Relaxed surfaces of AlZn3PS3 (Amm2)

Miller indices refer to the conventional cell with roughly a = 3.8 Å, b = 7.6 Å, c = 10.8 Å. A slab's termination, or an adsorbate's site, needn't be the most stable one. Unless it was free, the lattice is the bulk crystal's, which may come from another functional.

A (010) slab (3 Al, 3 P, 9 S and 9 Zn atoms), relaxed in r2SCAN with the first 8 atoms held:
24
Lattice="3.8316 0 0 0 10.7907 0 0 0 23.5564" pbc="T T F"
S 0 1.306 10.801
Zn 1.916 8.114 10.813
Zn 1.916 2.718 10.868
S 0 6.701 10.879
P 1.916 4.042 12.756
Al 0 5.35 12.756
S 1.916 9.413 12.756
Zn 0 10.741 12.756
S 0 6.584 6.878
S 0 1.255 7.013
Zn 1.916 7.702 7.401
Zn 1.916 2.355 7.506
Zn 0 5.419 8.848
S 1.916 4.069 8.948
P 1.916 9.434 8.899
Al 0 10.73 8.902
S 0 6.729 14.608
S 0 1.32 14.686
Zn 1.916 2.766 14.716
Zn 1.916 8.17 14.807
Zn 0 5.006 16.155
Al 0 10.399 16.183
S 1.916 3.957 16.726
P 1.916 9.344 16.835

A (010) slab (3 Al, 3 P, 9 S and 9 Zn atoms), relaxed in r2SCAN:
24
Lattice="3.8316 0 0 0 10.7907 0 0 0 25.4874" pbc="T T F"
S 0 6.703 6.982
Zn 1.916 7.704 7.514
P 1.916 3.944 8.632
Al 0 5.208 8.799
S 1.916 9.559 8.855
Zn 0 10.634 9.409
Zn 1.916 2.994 10.685
S 0 6.729 10.722
S 0 1.468 10.94
Zn 1.916 8.072 10.918
Al 0 0.064 12.744
S 1.916 4.128 12.744
Zn 0 5.457 12.744
P 1.916 9.512 12.744
S 0 1.468 14.548
Zn 1.916 8.072 14.57
Zn 1.916 2.994 14.803
S 0 6.729 14.766
Zn 0 10.634 16.078
S 1.916 9.559 16.632
Al 0 5.208 16.689
P 1.916 3.944 16.855
Zn 1.916 7.704 17.974
S 0 6.703 18.505

A (124) slab (6 Al, 6 P, 18 S and 18 Zn atoms), relaxed in r2SCAN with the first 16 atoms held:
48
Lattice="7.6463 0 0 0.0015 10.8363 0 0 0 23.5763" pbc="T T F"
Al 0.032 0 10.811
Zn 3.795 0.019 10.844
S 5.785 1.327 10.832
P 1.915 1.355 10.84
Zn 0.036 5.418 10.808
S 1.933 6.773 10.823
S 5.746 6.8 10.793
Zn 3.823 5.399 10.872
Al 1.952 2.709 12.723
S 0.059 4.036 12.744
Zn 1.956 8.127 12.72
S 0.02 9.51 12.705
S 3.853 9.482 12.735
Zn 5.715 2.729 12.756
P 3.835 4.064 12.752
Zn 5.743 8.108 12.783
P 5.704 6.93 6.801
S 1.929 1.443 6.86
S 5.737 1.462 6.88
S 1.958 6.718 6.976
Zn 0.009 0.344 7.409
Zn 3.834 0.381 7.427
Zn 7.548 5.759 7.44
Al 3.886 5.772 7.476
Zn 5.789 2.672 8.831
Al 5.752 8.108 8.819
Zn 1.885 2.604 8.871
S 0.019 4.041 8.934
S 3.834 4.044 8.898
Zn 1.872 8.139 8.877
S 3.862 9.441 8.93
P 7.634 9.469 8.923
S 1.918 1.34 14.6
S 5.781 1.318 14.618
Al 3.861 5.426 14.662
S 1.965 6.741 14.653
P 5.768 6.758 14.679
Zn 3.871 10.82 14.667
Zn 7.646 5.41 14.753
Zn 0.002 10.715 14.844
Zn 1.917 3.051 16.111
Zn 5.79 3.05 16.079
Zn 1.844 8.494 16.196
Al 5.85 8.514 16.167
S 3.845 4.161 16.577
S 3.887 9.522 16.598
S 0.036 4.098 16.695
P 0.028 9.639 16.901

A (100) slab (3 Al, 3 P, 9 S and 9 Zn atoms), relaxed in r2SCAN with the first 8 atoms held:
24
Lattice="6.617 0 0 -2.1814 6.2471 0 0 0 23.519" pbc="T T F"
Zn 3.341 0.01 10.802
P 5.514 0.783 10.802
Zn 5.527 3.089 10.802
S 1.095 3.921 10.802
Al 6.58 0.026 12.717
S 2.151 0.774 12.717
Zn 2.177 3.152 12.717
S 4.414 3.961 12.717
P 5.644 0.691 6.763
S 1.098 3.918 6.929
Zn -0.833 2.847 7.397
Zn 1.474 6.095 7.397
Al 6.548 0.049 8.757
Zn 2.18 3.151 8.761
S 2.135 0.788 8.954
S 4.395 3.971 8.954
Zn 3.312 0.01 14.613
Zn 5.518 3.117 14.613
P 5.477 0.81 14.667
S 1.084 3.929 14.665
Zn 2.488 2.931 16.11
Al -1.92 6.061 16.12
S 2.216 0.719 16.675
S 4.487 3.918 16.675

A (001) slab (6 Al, 6 P, 18 S and 18 Zn atoms), relaxed in r2SCAN with the first 20 atoms held:
48
Lattice="7.6632 0 0 0 7.6617 0 0 0 30.126" pbc="T T F"
Zn 1.916 1.943 12.365
Zn 5.747 1.943 12.365
Zn 1.916 5.719 12.365
Zn 5.747 5.719 12.365
S 1.916 0 13.665
S 5.747 0 13.665
P 1.916 3.831 13.689
P 5.747 3.831 13.689
Zn 0 0 14.993
Zn 3.832 0 14.993
Al 0 3.831 14.997
Al 3.832 3.831 14.997
S 0 1.955 16.348
S 3.832 1.955 16.348
S 0 5.707 16.348
S 3.832 5.707 16.348
Zn 1.916 1.888 17.761
Zn 5.747 1.888 17.761
Zn 1.916 5.774 17.761
Zn 5.747 5.774 17.761
Zn 1.916 1.889 7.967
Zn 5.747 5.772 7.967
P 5.747 0.268 8.245
P 1.916 7.393 8.245
S 5.747 3.644 8.299
S 1.916 4.017 8.299
Al 0 0 9.566
Al 3.832 0 9.566
Zn 0 3.831 9.615
Zn 3.832 3.831 9.615
S 0.007 1.865 11.013
S 3.825 1.865 11.013
S 3.839 5.796 11.013
S 7.656 5.796 11.013
P 1.916 0.02 19.132
S 1.916 3.82 19.105
S 5.747 3.841 19.105
P 5.747 7.641 19.132
Al 0 0 20.421
Al 3.832 0 20.421
Zn 0 3.831 20.388
Zn 3.832 3.831 20.388
S 4.037 1.879 21.835
S 7.458 1.879 21.835
S 0.205 5.783 21.835
S 3.627 5.783 21.835
Zn 1.916 1.887 21.952
Zn 5.747 5.775 21.952

A (100) slab (6 Al, 6 P, 18 S and 18 Zn atoms), relaxed in r2SCAN:
48
Lattice="6.617 0 0 -2.2543 12.4943 0 0 0 25.4348" pbc="T T F"
Zn -0.16 2.068 6.497
S 4.646 3.285 6.522
P 1.279 0.424 6.656
Zn 3.21 1.517 7.06
Al -1.975 12.475 8.748
S 0.103 7.056 8.801
S 4.452 10.177 8.814
S 4.658 0.769 8.912
Zn 4.507 3.237 8.87
S 2.228 4.039 8.852
Al 2.026 6.149 9.408
Zn -0.19 9.259 9.377
P 1.255 0.815 10.718
S 5.643 3.969 10.734
Zn 3.432 0.073 10.769
Zn 1.221 3.114 10.758
Zn -1.02 6.286 10.77
Zn 3.407 9.457 10.755
P 3.45 7.135 10.87
S 1.211 10.219 10.881
Al 0.191 0.08 12.634
Zn 4.549 3.194 12.636
S 4.608 0.812 12.722
S 2.317 4.015 12.701
S 0.173 7.059 12.713
S 4.498 10.262 12.734
Al 2.372 6.327 12.801
Zn 0.113 9.441 12.799
P 1.268 0.888 14.564
S 5.646 3.972 14.554
Zn 3.416 0.039 14.665
Zn 1.225 3.21 14.68
Zn -1.003 6.32 14.666
P 3.436 7.062 14.717
Zn 3.403 9.361 14.677
S 1.207 10.216 14.701
Al 4.208 12.396 16.027
Zn 4.246 3.012 16.058
S 0.223 7.016 16.523
S 4.538 0.809 16.633
S 2.27 3.93 16.621
Zn 0.072 9.484 16.565
S 4.41 10.286 16.583
Al 2.46 6.227 16.687
Zn -1.226 7.764 18.374
P 3.461 6.671 18.779
Zn 2.021 8.315 18.938
S 0.211 9.532 18.913
